Relaxed crystal structures

Nd2Cu2O5 (Pbam), relaxed in r2SCAN:
{"group": "Pbam", "cell": {"a": 5.648, "b": 10.089, "c": 3.771}, "sites": [["Nd", "4g", 0.1523, 0.1487, 0], ["Cu", "4h", 0.1902, 0.4052, 0.5], ["O", "2b", 0, 0, 0.5], ["O", "4g", 0.2233, 0.4005, 0], ["O", "4h", 0.0846, 0.708, 0.5]]}

NdCu2O4 (C2/c), relaxed in r2SCAN:
{"group": "I2/a", "cell": {"a": 5.826, "b": 9.677, "c": 5.764, "beta": 91.67}, "sites": [["Nd", "4e", 0.25, 0.6256, 0], ["Cu", "4a", 0, 0, 0], ["Cu", "4d", 0.25, 0.25, 0.25], ["O", "8f", 0.0996, 0.0732, 0.2811], ["O", "8f", 0.9709, 0.1735, 0.8644]]}

Nd2CuO4 (I4/mmm), relaxed in r2SCAN:
{"group": "I4/mmm", "cell": {"a": 3.947, "c": 12.282}, "sites": [["Nd", "4e", 0, 0, 0.3509], ["Cu", "2a", 0, 0, 0], ["O", "4c", 0, 0.5, 0], ["O", "4d", 0, 0.5, 0.25]]}

NdCuO3 (Pbcm), relaxed in r2SCAN:
{"group": "Pbcm", "cell": {"a": 3.94, "b": 12.528, "c": 5.382}, "sites": [["Nd", "4d", 0.2588, 0.5847, 0.25], ["Cu", "4d", 0.0925, 0.3262, 0.25], ["O", "8e", 0.2534, 0.4161, 0.016], ["O", "4c", 0.87, 0.25, 0]]}

NdCuO3 (R-3c), relaxed in r2SCAN:
{"group": "R-3c", "cell": {"a": 5.477, "c": 12.895}, "sites": [["Nd", "6a", 0, 0, 0.25], ["Cu", "6b", 0, 0, 0], ["O", "18e", 0.4342, 0, 0.25]]}

NdCuO3 (Pnma), relaxed in r2SCAN:
{"group": "Pnma", "cell": {"a": 6.392, "b": 7.158, "c": 5.338}, "sites": [["Nd", "4c", 0.1024, 0.25, 0.974], ["Cu", "4b", 0, 0, 0.5], ["O", "4c", 0.4704, 0.25, 0.1017], ["O", "8d", 0.3427, 0.0443, 0.7184]]}

Nd3CuO6 (C2/m), relaxed in r2SCAN:
{"group": "C2/m", "cell": {"a": 12.567, "b": 3.8, "c": 6.474, "beta": 95.99}, "sites": [["Cu", "2a", 0, 0, 0], ["Nd", "2d", 0, 0.5, 0.5], ["Nd", "4i", 0.2321, 0, 0.7486], ["O", "4i", 0.15, 0, 0.0808], ["O", "4i", 0.9688, 0, 0.2706], ["O", "4i", 0.6805, 0, 0.5606]]}

Nd3CuO6 (P2/m), relaxed in r2SCAN:
{"group": "P2/m", "cell": {"a": 3.899, "b": 5.532, "c": 6.738, "beta": 103.86}, "sites": [["Nd", "1a", 0, 0, 0], ["Nd", "2n", 0.6165, 0.5, 0.2792], ["Cu", "1c", 0, 0, 0.5], ["O", "4o", 0.866, 0.2395, 0.6573], ["O", "2j", 0.5, 0.747, 0]]}

NdCuO3 (C2/m), relaxed in r2SCAN:
{"group": "C2/m", "cell": {"a": 12.608, "b": 5.455, "c": 3.96, "beta": 99.75}, "sites": [["Nd", "4i", 0.6634, 0, 0.2138], ["Cu", "4i", 0.0815, 0, 0.8199], ["O", "8j", 0.1679, 0.2358, 0.7021], ["O", "4g", 0, 0.2289, 0]]}

YCuO3 (Pbcm), no spin, relaxed in r2SCAN:
{"group": "Pbcm", "cell": {"a": 3.749, "b": 12.204, "c": 5.274}, "sites": [["Y", "4d", 0.2561, 0.5823, 0.25], ["Cu", "4d", 0.0846, 0.3266, 0.25], ["O", "8e", 0.2546, 0.4185, 0.0113], ["O", "4c", 0.8446, 0.25, 0]]}

YCuO3 (C2/m), no spin, relaxed in r2SCAN:
{"group": "C2/m", "cell": {"a": 12.352, "b": 5.306, "c": 3.795, "beta": 100.72}, "sites": [["Y", "4i", 0.6652, 0, 0.2066], ["Cu", "4i", 0.0811, 0, 0.8127], ["O", "8j", 0.1702, 0.2405, 0.697], ["O", "4g", 0, 0.2378, 0]]}
